Relaxed crystal structures

BaSrSi (F-43m), relaxed in r2SCAN+rVV10:
{"group": "F-43m", "cell": {"a": 7.801}, "sites": [["Si", "4c", 0.25, 0.25, 0.25], ["Ba", "4a", 0, 0, 0], ["Sr", "4b", 0.5, 0.5, 0.5]]}

LiInSi (P63mc), relaxed in r2SCAN+rVV10:
{"group": "P6_3mc", "cell": {"a": 4.365, "c": 7.177}, "sites": [["In", "2b", "1/3", "2/3", 0], ["Si", "2b", "1/3", "2/3", 0.3763], ["Li", "2a", 0, 0, 0.2424]]}

CaCdSi (F-43m), relaxed in r2SCAN+rVV10:
{"group": "F-43m", "cell": {"a": 6.639}, "sites": [["Si", "4c", 0.25, 0.25, 0.25], ["Cd", "4a", 0, 0, 0], ["Ca", "4b", 0.5, 0.5, 0.5]]}

CaHgSi (F-43m), relaxed in r2SCAN+rVV10:
{"group": "F-43m", "cell": {"a": 6.594}, "sites": [["Si", "4c", 0.25, 0.25, 0.25], ["Hg", "4a", 0, 0, 0], ["Ca", "4b", 0.5, 0.5, 0.5]]}

SrCdSi (F-43m), relaxed in r2SCAN+rVV10:
{"group": "F-43m", "cell": {"a": 6.901}, "sites": [["Si", "4c", 0.25, 0.25, 0.25], ["Cd", "4a", 0, 0, 0], ["Sr", "4b", 0.5, 0.5, 0.5]]}

MgHgSi (F-43m), relaxed in r2SCAN:
{"group": "F-43m", "cell": {"a": 6.32}, "sites": [["Si", "4c", 0.25, 0.25, 0.25], ["Hg", "4a", 0, 0, 0], ["Mg", "4b", 0.5, 0.5, 0.5]]}

ScAuSi (F-43m), relaxed in r2SCAN:
{"group": "F-43m", "cell": {"a": 6.135}, "sites": [["Si", "4c", 0.25, 0.25, 0.25], ["Au", "4a", 0, 0, 0], ["Sc", "4b", 0.5, 0.5, 0.5]]}

CaYbSi (F-43m), relaxed in r2SCAN+rVV10:
{"group": "F-43m", "cell": {"a": 7.037}, "sites": [["Si", "4c", 0.25, 0.25, 0.25], ["Yb", "4a", 0, 0, 0], ["Ca", "4b", 0.5, 0.5, 0.5]]}

CaHgSi (F-43m), relaxed in r2SCAN:
{"group": "F-43m", "cell": {"a": 6.636}, "sites": [["Hg", "4c", 0.25, 0.25, 0.25], ["Si", "4a", 0, 0, 0], ["Ca", "4b", 0.5, 0.5, 0.5]]}

BaCaSi (F-43m), relaxed in r2SCAN+rVV10:
{"group": "F-43m", "cell": {"a": 7.606}, "sites": [["Si", "4c", 0.25, 0.25, 0.25], ["Ba", "4a", 0, 0, 0], ["Ca", "4b", 0.5, 0.5, 0.5]]}
